Relaxed structures from a DFT study of Fe on Ga's site next to Si on Ga's site in GaN (P63mc)

They can include metastable forms, forms that only their symmetry keeps from distorting, and reference structures, such as a clean host or a free molecule. Many lattices were held, and may come from another functional. Learned potentials proposed many of the starting structures, and made any amorphous part.

A supercell with the defect (1 Fe, 34 Ga, 36 N and 1 Si atoms, charge +1, net moment 5 μB), relaxed in HSE06:
72
Lattice="-7.9599 2.7574 5.1846 7.9599 -2.7574 5.1846 4.7759 8.2721 5.1846" pbc="T T T"
N -0.009 1.832 1.954
Ga -1.603 0.918 2.598
Ga 1.588 0.926 2.564
N 6.357 -1.84 4.544
N 1.584 0.915 4.516
N -3.174 3.675 4.54
N 0.007 3.673 4.549
N 3.2 3.699 4.549
N -1.624 0.918 4.552
N 4.774 0.919 4.553
Ga 4.761 -0.92 5.181
Ga -0.01 1.834 5.179
Ga 3.179 1.843 5.177
Ga 6.375 1.822 5.184
Ga -3.202 1.855 5.194
Ga -1.582 4.596 5.189
Ga 1.595 4.598 5.188
Ga 4.8 4.586 5.194
Ga 3.195 7.366 5.193
N 6.365 7.35 6.971
N 4.759 -0.926 7.148
N -3.187 1.839 7.136
N 0.006 1.827 7.144
N 3.169 1.833 7.147
N 6.369 1.834 7.138
N -4.772 4.597 7.144
N -1.588 4.592 7.142
N 1.592 4.599 7.142
N 4.781 4.59 7.138
N 7.96 4.594 7.139
N 0.001 7.367 7.146
N 3.186 7.353 7.137
Ga -1.593 0.917 7.774
Ga 1.587 0.896 7.768
Ga 4.777 0.92 7.768
Ga 7.96 0.918 7.78
Ga -3.176 3.678 7.784
Ga 0.006 3.671 7.775
Ga 3.18 3.679 7.774
Ga 6.371 3.669 7.784
Ga 9.557 3.674 7.778
Ga -4.774 6.446 7.776
Ga -1.588 6.431 7.772
Ga 1.59 6.437 7.777
Ga 4.768 6.426 7.752
Ga 7.965 6.429 7.751
Ga -0.021 9.201 7.772
N 0.015 3.647 9.731
N 3.177 3.683 9.731
N 6.376 3.678 9.737
N 9.577 3.681 9.734
N -1.585 6.424 9.727
N 4.78 6.44 9.702
N 7.948 6.439 9.7
N 1.575 6.458 9.735
N 1.564 0.743 9.775
N -3.052 9.255 9.782
N -0.141 9.268 9.782
Ga -0.016 1.815 10.378
Fe 3.182 1.826 10.368
Ga 1.584 4.603 10.373
Ga 4.781 4.6 10.367
Ga 7.968 4.602 10.365
Ga 3.184 7.349 10.37
Ga -0.022 7.352 10.379
Ga 6.365 7.355 10.35
Si -1.601 10.104 10.366
N 1.59 4.596 12.325
N 4.78 4.608 12.332
N 3.197 7.345 12.334
N 6.366 7.352 12.298
Ga 4.795 6.443 12.957

A supercell with the defect (1 Fe, 34 Ga, 36 N and 1 Si atoms, charge +1, net moment 5 μB), relaxed in PBEsol:
72
Lattice="-7.9599 2.7574 5.1846 7.9599 -2.7574 5.1846 4.7759 8.2721 5.1846" pbc="T T T"
N -0.009 1.834 1.953
Ga -1.602 0.92 2.598
Ga 1.587 0.926 2.564
N 6.36 -1.837 4.544
N 1.583 0.914 4.515
N 4.775 0.919 4.55
N -3.183 3.681 4.542
N 0.006 3.674 4.549
N 3.198 3.698 4.546
N -1.624 0.919 4.551
Ga 4.763 -0.919 5.183
Ga -0.01 1.834 5.18
Ga 3.178 1.842 5.176
Ga 6.375 1.822 5.184
Ga -3.205 1.857 5.194
Ga -1.587 4.596 5.189
Ga 1.595 4.598 5.189
Ga 4.798 4.584 5.193
Ga 3.196 7.367 5.193
N 6.364 7.349 6.979
N 4.76 -0.924 7.148
N -3.187 1.839 7.136
N 0.007 1.828 7.144
N 3.169 1.833 7.141
N 6.368 1.834 7.138
N -4.772 4.597 7.134
N -1.589 4.592 7.14
N 1.593 4.599 7.142
N 4.779 4.588 7.138
N 7.961 4.594 7.138
N 0.001 7.366 7.145
N 3.186 7.354 7.136
Ga -1.592 0.918 7.775
Ga 1.589 0.9 7.774
Ga 4.773 0.924 7.771
Ga 7.96 0.919 7.781
Ga -3.177 3.678 7.782
Ga 0.006 3.672 7.775
Ga 3.18 3.675 7.777
Ga 6.372 3.669 7.784
Ga 9.558 3.675 7.779
Ga -4.775 6.445 7.774
Ga -1.588 6.43 7.772
Ga 1.591 6.437 7.778
Ga 4.767 6.425 7.755
Ga 7.965 6.43 7.754
Ga -0.02 9.201 7.773
N 0.015 3.65 9.729
N 3.178 3.671 9.734
N 6.376 3.677 9.735
N 9.578 3.681 9.733
N -1.584 6.424 9.726
N 4.78 6.437 9.703
N 7.95 6.439 9.702
N 1.578 6.456 9.733
N 1.567 0.752 9.773
N -3.058 9.251 9.78
N -0.134 9.264 9.778
Ga -0.01 1.819 10.378
Fe 3.178 1.825 10.373
Ga 1.586 4.6 10.374
Ga 4.78 4.595 10.368
Ga 7.968 4.601 10.367
Ga 3.185 7.35 10.371
Ga -0.019 7.351 10.379
Ga 6.365 7.354 10.352
Si -1.6 10.105 10.367
N 1.589 4.597 12.323
N 4.779 4.606 12.33
N 3.196 7.346 12.333
N 6.366 7.353 12.3
Ga 4.794 6.442 12.958

A supercell with the defect (1 Fe, 34 Ga, 36 N and 1 Si atoms, charge +1, net moment 5 μB), relaxed in RPBE:
72
Lattice="-7.9599 2.7574 5.1846 7.9599 -2.7574 5.1846 4.7759 8.2721 5.1846" pbc="T T T"
N -0.009 1.833 1.953
Ga -1.603 0.92 2.598
Ga 1.587 0.923 2.563
N 6.359 -1.837 4.543
N 1.583 0.914 4.514
N -3.182 3.68 4.54
N 0.006 3.674 4.549
N 3.199 3.699 4.546
N -1.626 0.919 4.552
N 4.775 0.919 4.552
Ga 4.762 -0.92 5.184
Ga -0.011 1.833 5.18
Ga 3.177 1.843 5.176
Ga 6.377 1.822 5.184
Ga -3.208 1.857 5.193
Ga -1.586 4.596 5.189
Ga 1.595 4.598 5.189
Ga 4.8 4.585 5.192
Ga 3.199 7.366 5.192
N 6.364 7.349 6.971
N 4.759 -0.924 7.149
N -3.187 1.84 7.135
N 0.007 1.827 7.144
N 3.168 1.833 7.142
N 6.368 1.834 7.137
N -4.772 4.597 7.137
N -1.588 4.591 7.14
N 1.592 4.6 7.142
N 4.78 4.588 7.138
N 7.961 4.595 7.138
N 0.002 7.367 7.146
N 3.187 7.354 7.136
Ga -1.593 0.918 7.774
Ga 1.589 0.899 7.776
Ga 4.774 0.924 7.769
Ga 7.961 0.918 7.781
Ga -3.177 3.678 7.783
Ga 0.006 3.672 7.774
Ga 3.18 3.677 7.777
Ga 6.372 3.669 7.784
Ga 9.558 3.675 7.779
Ga -4.776 6.445 7.774
Ga -1.588 6.43 7.771
Ga 1.592 6.438 7.778
Ga 4.769 6.426 7.753
Ga 7.963 6.431 7.753
Ga -0.021 9.201 7.776
N 0.017 3.648 9.729
N 3.177 3.674 9.733
N 6.377 3.677 9.736
N 9.579 3.682 9.734
N -1.583 6.423 9.725
N 4.78 6.437 9.702
N 7.949 6.439 9.7
N 1.577 6.459 9.734
N 1.565 0.742 9.775
N -3.052 9.253 9.783
N -0.141 9.267 9.781
Ga -0.009 1.817 10.377
Fe 3.174 1.824 10.37
Ga 1.586 4.602 10.373
Ga 4.781 4.596 10.368
Ga 7.97 4.602 10.367
Ga 3.186 7.349 10.372
Ga -0.02 7.354 10.379
Ga 6.365 7.354 10.353
Si -1.6 10.104 10.367
N 1.589 4.597 12.323
N 4.779 4.607 12.331
N 3.197 7.345 12.334
N 6.366 7.353 12.299
Ga 4.795 6.442 12.962

A supercell with the defect (1 Fe, 34 Ga, 36 N and 1 Si atoms, charge +1, net moment 5 μB), relaxed in r2SCAN:
72
Lattice="-7.9599 2.7574 5.1846 7.9599 -2.7574 5.1846 4.7759 8.2721 5.1846" pbc="T T T"
N -0.008 1.832 1.953
Ga -1.603 0.919 2.598
Ga 1.587 0.923 2.564
N 6.359 -1.839 4.544
N 1.585 0.913 4.516
N -3.177 3.677 4.539
N 0.007 3.673 4.549
N 3.199 3.696 4.548
N -1.625 0.919 4.552
N 4.774 0.919 4.552
Ga 4.762 -0.919 5.183
Ga -0.009 1.834 5.181
Ga 3.178 1.843 5.178
Ga 6.377 1.823 5.184
Ga -3.204 1.856 5.194
Ga -1.583 4.596 5.189
Ga 1.596 4.599 5.189
Ga 4.8 4.586 5.193
Ga 3.197 7.367 5.192
N 6.364 7.349 6.969
N 4.76 -0.925 7.148
N -3.188 1.84 7.136
N 0.006 1.828 7.144
N 3.169 1.833 7.145
N 6.37 1.835 7.136
N -4.773 4.596 7.138
N -1.589 4.591 7.141
N 1.592 4.601 7.142
N 4.781 4.59 7.137
N 7.96 4.595 7.138
N 0.001 7.367 7.145
N 3.186 7.355 7.136
Ga -1.594 0.918 7.775
Ga 1.587 0.897 7.773
Ga 4.775 0.922 7.769
Ga 7.961 0.918 7.78
Ga -3.179 3.678 7.784
Ga 0.006 3.672 7.775
Ga 3.18 3.678 7.776
Ga 6.372 3.668 7.784
Ga 9.556 3.675 7.779
Ga -4.776 6.443 7.775
Ga -1.589 6.43 7.771
Ga 1.59 6.437 7.778
Ga 4.768 6.426 7.753
Ga 7.963 6.43 7.753
Ga -0.021 9.2 7.774
N 0.016 3.647 9.731
N 3.177 3.679 9.731
N 6.376 3.677 9.736
N 9.578 3.681 9.734
N -1.585 6.423 9.725
N 4.779 6.439 9.702
N 7.948 6.439 9.701
N 1.576 6.458 9.734
N 1.565 0.741 9.774
N -3.052 9.254 9.782
N -0.142 9.268 9.781
Ga -0.012 1.816 10.378
Fe 3.179 1.824 10.366
Ga 1.586 4.604 10.373
Ga 4.781 4.598 10.367
Ga 7.97 4.602 10.366
Ga -0.021 7.355 10.379
Ga 3.185 7.351 10.371
Ga 6.365 7.354 10.354
Si -1.601 10.104 10.366
N 1.59 4.598 12.324
N 4.779 4.606 12.33
N 3.196 7.346 12.334
N 6.366 7.351 12.3
Ga 4.793 6.44 12.959
